Relaxed structures: I-42d CuBSe2(110) on Fd-3m Y2Ti2O7(110)

2 cells of CuBSe2(110) on 1 of Y2Ti2O7(110), with [1-10] along [1-10]; the film is strained by +4.5% and −4.4% in the plane and −0.6% along its normal. The learned potential PET-MAD placed the film on the substrate, for up to three pairs of terminations. DFT then relaxed up to 6 Å on each side of the interface, with the rest of the substrate held and the rest of the film rigid, and the same atoms of each slab alone.

The interface (20 B, 20 Cu, 84 O, 40 Se, 24 Ti and 24 Y atoms), relaxed in r2SCAN+rVV10:
212
Lattice="7.1271 0 0 0 10.0793 0 0 0 56" pbc="T T F"
O 2 2.576 7.563
O 5.124 2.575 7.56
Ti 3.562 3.559 7.916
Y 7.125 4.025 7.88
O 2.16 5.068 8.097
O 4.972 5.071 8.098
O 0.002 5.932 9.183
O 3.562 0.152 9.505
Y 1.793 1.359 9.538
Y 5.333 1.358 9.538
O 3.564 7.019 9.495
O 0 9.928 9.455
O 7.126 2.785 9.576
O 3.563 3.017 9.632
Ti 1.869 6.147 9.588
Ti 5.257 6.149 9.587
O 1.45 7.645 10.849
O 5.677 7.645 10.849
O 2 5.03 11.02
O 5.125 5.031 11.018
Y 3.565 8.757 11.038
Ti 0 8.946 11.018
Y 0.001 3.649 11.534
Ti 3.565 3.728 11.492
O 5.68 0.04 11.647
O 1.444 0.04 11.65
O 2.118 2.55 11.694
O 5.009 2.55 11.695
O 3.562 7.64 13.033
Ti 1.795 1.181 13.128
Ti 5.347 1.183 13.129
O 0 2.076 13.141
O 3.563 4.652 13.09
O 7.125 5.097 13.147
Y 5.402 6.449 13.095
Y 1.722 6.451 13.093
O 7.126 8.039 13.096
O 3.566 0.519 13.159
O 1.461 0 14.573
O 5.666 0 14.573
O 2.103 2.52 14.573
O 5.024 2.52 14.573
Y 0 3.78 14.894
Ti 3.564 3.78 14.894
Ti 0 8.819 14.894
Y 3.564 8.819 14.894
O 2.103 5.04 15.215
O 5.024 5.04 15.215
O 1.461 7.559 15.215
O 5.666 7.559 15.215
O 3.564 0 16.676
Y 1.782 1.26 16.676
Y 5.345 1.26 16.676
O 0 2.52 16.676
O 3.564 2.974 16.676
O 0 5.494 16.676
Ti 1.782 6.3 16.676
Ti 5.345 6.3 16.676
O 3.564 7.106 16.676
O 0 9.625 16.676
O 2.103 5.04 18.137
O 5.024 5.04 18.137
O 1.461 7.559 18.137
O 5.666 7.559 18.137
Y 0 3.78 18.458
Ti 3.564 3.78 18.458
Ti 0 8.819 18.458
Y 3.564 8.819 18.458
O 1.461 0 18.779
O 5.666 0 18.779
O 2.103 2.52 18.779
O 5.024 2.52 18.779
O 3.564 0.454 20.239
Ti 1.782 1.26 20.239
Ti 5.345 1.26 20.239
O 0 2.066 20.239
O 3.564 4.586 20.239
O 0 5.04 20.239
Y 1.782 6.3 20.239
Y 5.345 6.3 20.239
O 3.564 7.559 20.239
O 0 8.013 20.239
O 1.461 0 21.7
O 5.666 0 21.7
O 2.103 2.52 21.7
O 5.024 2.52 21.7
Y 0 3.78 22.021
Ti 3.564 3.78 22.021
Ti 0 8.819 22.021
Y 3.564 8.819 22.021
O 2.103 5.04 22.342
O 5.024 5.04 22.342
O 1.461 7.559 22.342
O 5.666 7.559 22.342
O 3.562 0.034 23.771
Y 1.83 1.378 23.773
Y 5.285 1.39 23.822
O 3.567 2.995 23.798
O 7.124 5.553 23.761
Ti 1.781 6.231 23.794
Ti 5.359 6.245 23.764
O 3.566 7.116 23.792
O 7.125 9.638 23.832
O 7.126 2.582 23.857
O 2.124 5.062 25.218
O 5.038 5.078 25.259
O 1.447 7.567 25.278
O 5.682 7.569 25.257
Y 3.548 8.683 25.429
Ti 0.007 8.745 25.474
O 1.594 0.007 25.835
Y 7.122 3.754 25.813
Ti 3.581 3.92 25.818
O 5.532 10.073 25.857
O 2.087 2.619 25.965
O 5.024 2.596 25.988
Ti 1.729 1.202 27.194
Ti 5.404 1.122 27.275
Y 5.342 6.371 27.311
O 7.118 1.969 27.372
O 3.562 4.883 27.377
O 0.014 5.219 27.368
O 3.579 7.829 27.419
O 7.113 8.085 27.357
Y 1.803 6.386 27.525
O 3.552 1.022 27.731
O 1.446 10.072 28.62
O 5.619 9.945 28.657
Ti 0.124 8.825 29.032
Y 3.498 9.19 29.166
O 1.54 7.708 29.442
O 5.685 7.442 29.547
B 5.465 6.534 30.53
Se 3.712 5.634 30.645
Se 7.006 1.231 30.785
Se 7.089 5.624 31.277
Cu 1.922 7.064 31.405
Se 3.075 0.935 31.499
Cu 5.078 2.079 31.628
B 1.297 1.829 31.938
Se 5.13 8.697 32.757
Cu 7.039 0.097 32.871
Cu 3.383 5.06 32.927
Se 1.524 3.503 33.026
B 6.979 4.71 33.111
Se 1.784 8.584 33.21
B 3.529 9.812 33.166
Se 5.261 3.601 33.327
Se 7.065 6.083 34.736
Se 3.56 1.026 34.805
Cu 5.17 7.482 34.806
B 1.573 7.352 34.906
Cu 1.646 2.294 35.022
B 5.17 2.306 34.961
Se 6.817 1.046 35.095
Se 3.244 6.125 35.056
Se 5.026 3.566 36.603
Se 1.462 8.606 36.603
B 3.393 4.841 36.777
Cu 6.952 4.881 36.777
Cu 3.388 9.92 36.777
B 6.956 9.881 36.777
Se 1.757 3.569 36.946
Se 5.321 8.609 36.946
Se 7.103 1.048 38.457
Se 3.54 6.088 38.457
B 1.611 2.321 38.627
Cu 5.174 2.361 38.631
Cu 1.61 7.4 38.631
B 5.175 7.361 38.627
Se 3.245 1.046 38.8
Se 6.809 6.086 38.8
Se 1.462 3.566 40.31
Se 5.026 8.606 40.31
B 6.956 4.841 40.484
Cu 3.388 4.881 40.483
B 3.393 9.881 40.484
Cu 6.952 9.92 40.483
Se 5.321 3.569 40.653
Se 1.757 8.609 40.653
Se 3.54 1.048 42.164
Se 7.103 6.088 42.164
B 5.175 2.321 42.334
Cu 1.61 2.361 42.337
B 1.611 7.361 42.334
Cu 5.174 7.4 42.337
Se 6.809 1.046 42.506
Se 3.245 6.086 42.506
Se 5.028 3.585 44.048
Se 1.464 8.625 44.048
B 3.374 4.844 44.176
Cu 6.987 4.876 44.176
Cu 3.423 9.916 44.176
B 6.937 9.884 44.176
Se 1.773 3.537 44.343
Se 5.336 8.576 44.343
Se 7.065 1.085 45.819
Se 3.502 6.124 45.819
B 1.659 2.23 46.021
B 5.223 7.269 46.021
Se 3.354 1.036 46.225
Se 6.917 6.076 46.225
Cu 5.267 2.662 46.301
Cu 1.703 7.702 46.301
B 6.755 4.38 47.354
Cu 3.391 4.503 47.444
B 3.191 9.419 47.354
Cu 6.954 9.542 47.444
Se 1.369 3.369 47.721
Se 4.933 8.408 47.721
Se 5.304 3.725 48.436
Se 1.741 8.765 48.436

The strained slab of I-42d CuBSe2(110) alone (20 B, 20 Cu and 40 Se atoms), relaxed in r2SCAN+rVV10:
80
Lattice="7.1271 0 0 0 10.0793 0 0 0 32" pbc="T T F"
Se 7.081 1.241 7.101
Se 3.517 6.281 7.102
Se 3.122 0.887 7.841
Se 6.684 5.927 7.843
Cu 5.162 2.016 8.089
Cu 1.598 7.055 8.09
B 1.373 1.895 8.233
B 4.936 6.935 8.233
Cu 7.042 0.188 9.229
Cu 3.478 5.226 9.23
Se 1.554 3.612 9.336
Se 5.117 8.653 9.336
B 6.987 4.796 9.544
B 3.423 9.837 9.544
Se 5.268 3.636 9.732
Se 1.704 8.675 9.732
Se 3.523 1.053 11.222
Se 7.086 6.092 11.222
Cu 1.61 2.379 11.372
B 5.126 2.354 11.382
B 1.563 7.393 11.382
Cu 5.173 7.418 11.372
Se 6.781 1.09 11.505
Se 3.217 6.13 11.504
Se 5.008 3.597 13.051
Se 1.445 8.637 13.051
B 3.375 4.872 13.225
Cu 6.934 4.912 13.224
B 6.939 9.912 13.225
Cu 3.37 9.951 13.224
Se 1.74 3.6 13.394
Se 5.303 8.64 13.394
Se 7.086 1.079 14.905
Se 3.522 6.119 14.905
B 1.593 2.352 15.075
Cu 5.156 2.392 15.078
Cu 1.593 7.431 15.078
B 5.157 7.392 15.075
Se 3.227 1.077 15.247
Se 6.791 6.117 15.247
Se 1.445 3.597 16.757
Se 5.008 8.637 16.757
Cu 3.37 4.912 16.931
B 6.939 4.872 16.932
B 3.375 9.912 16.932
Cu 6.934 9.951 16.931
Se 5.303 3.6 17.101
Se 1.74 8.64 17.101
Se 3.522 1.079 18.611
Se 7.086 6.119 18.611
Cu 1.593 2.392 18.785
B 5.157 2.352 18.782
B 1.593 7.392 18.782
Cu 5.156 7.431 18.785
Se 6.791 1.077 18.954
Se 3.227 6.117 18.954
Se 5.01 3.616 20.495
Se 1.446 8.656 20.495
B 3.356 4.875 20.623
Cu 6.969 4.907 20.623
Cu 3.405 9.947 20.623
B 6.92 9.915 20.623
Se 1.755 3.568 20.791
Se 5.319 8.607 20.791
Se 7.047 1.116 22.267
Se 3.484 6.155 22.267
B 1.641 2.261 22.468
B 5.205 7.3 22.468
Se 3.336 1.067 22.672
Cu 5.249 2.693 22.748
Se 6.899 6.107 22.672
Cu 1.685 7.733 22.748
B 6.737 4.41 23.802
B 3.173 9.45 23.802
Cu 3.373 4.534 23.891
Cu 6.936 9.573 23.891
Se 1.352 3.4 24.168
Se 4.915 8.439 24.168
Se 5.286 3.756 24.884
Se 1.723 8.796 24.884
